Relaxed surfaces of ZnSb2F8 (C2/m)

Miller indices refer to the conventional cell with roughly a = 9.7 Å, b = 7.1 Å, c = 5.2 Å, beta = 109.4°. A slab's termination, or an adsorbate's site, needn't be the most stable one. Unless it was free, the lattice is the bulk crystal's, which may come from another functional.

A (001) slab (24 F, 6 Sb and 3 Zn atoms), relaxed in r2SCAN+rVV10:
33
Lattice="5.7608 0 0 -1.6045 5.5328 0 0 0 27.0474" pbc="T T F"
Sb 4.064 1.275 7.203
F 5.671 0.067 7.312
F -0.537 2.947 7.606
F 1.176 5.227 7.606
F 2.412 2.515 8.18
Zn -0.428 4.649 8.637
F 4.214 1.162 9.162
F 1.238 0.788 9.786
F 3.744 4.124 9.786
F 0.873 3.672 9.948
Sb 2.44 2.494 10.193
Sb 5.308 0.34 12.002
F -0.477 4.686 12.209
F 0.745 2.056 12.404
F 2.389 4.244 12.404
F 3.563 1.651 13.058
Zn 0.796 3.73 13.524
F 5.394 0.276 13.989
F -0.797 3.215 14.643
F 0.846 5.403 14.643
F 2.068 2.774 14.839
Sb 3.649 1.586 15.045
Sb -0.849 4.965 16.855
F 0.719 3.787 17.099
F 1.958 1.138 17.261
F 3.608 3.335 17.261
F 4.743 0.765 17.885
Zn 2.02 2.81 18.41
F -0.82 4.944 18.868
F 0.415 2.232 19.442
F 2.128 4.512 19.442
F 3.286 1.859 19.736
Sb 4.893 0.652 19.845

A (20-1) slab (24 F, 6 Sb and 3 Zn atoms), relaxed in r2SCAN+rVV10:
33
Lattice="6.7296 0 0 -3.1717 5.9353 0 0 0 25.7106" pbc="T T F"
F 2.271 2.673 7.1
F 4.462 1.359 7.735
F 2.306 0.188 8.665
F 4.478 3.813 8.665
Sb 3.007 2.231 8.791
Sb 6.138 0.355 8.987
F 0.155 2.36 9.131
F 1.549 4.687 9.131
Zn -0.394 4.271 9.182
F 4.809 1.151 10.194
F -2.965 5.811 10.78
F -0.597 4.392 11.153
F 1.56 3.099 11.655
F -0.535 1.937 12.659
F 1.598 5.495 12.659
Sb 3.334 2.035 12.799
Zn 0 0 12.855
Sb 0.224 3.9 12.912
F 1.96 0.441 13.052
F 4.093 3.999 13.052
F 1.998 2.836 14.056
F 4.155 1.543 14.558
F 6.523 0.124 14.931
F -1.251 4.784 15.517
Zn 3.952 1.665 16.529
F 2.009 1.249 16.579
F 3.403 3.575 16.579
Sb -2.58 5.581 16.723
Sb 0.551 3.704 16.919
F -0.92 2.122 17.046
F 1.252 5.747 17.046
F -0.904 4.576 17.976
F 1.287 3.263 18.611

A (201) slab (32 F, 8 Sb and 4 Zn atoms), relaxed in r2SCAN+rVV10:
44
Lattice="6.92 0 0 -3.46 7.8084 0 0 0 28.6942" pbc="T T F"
F 3.46 5.643 7.224
Sb 3.46 7.239 8.262
F -1.402 7.036 8.722
F 1.402 7.036 8.722
F 3.46 5.979 9.802
F 3.46 1.598 9.911
Zn 0 7.433 10.032
F 0 0.582 10.416
Sb 3.46 3.197 11.15
F 1.423 2.995 11.528
F 5.497 2.995 11.528
F -1.34 7.233 11.521
F 1.34 7.233 11.521
Sb 3.46 7.09 11.892
F 3.46 1.779 12.522
Zn 0 3.011 12.912
F 0 5.092 12.872
F 0 0.958 12.969
F 3.46 4.15 13.246
Sb 0 6.765 13.922
F -2.079 6.523 14.285
F 2.079 6.523 14.285
F 1.381 3.076 14.41
F 5.539 3.076 14.41
Sb 3.46 2.834 14.772
F 0 5.45 15.448
F 0 0.833 15.725
F 3.46 4.507 15.822
Zn 3.46 6.589 15.782
F 3.46 0.013 16.172
Sb 0 2.51 16.802
F 2.12 2.367 17.173
F 4.8 2.367 17.173
F -2.037 6.605 17.167
F 2.037 6.605 17.167
Sb 0 6.403 17.545
F 0 1.209 18.278
Zn 3.46 2.167 18.662
F 3.46 0.194 18.784
F 0 3.621 18.892
F 2.058 2.564 19.973
F 4.862 2.564 19.973
Sb 0 2.361 20.432
F 0 3.957 21.47
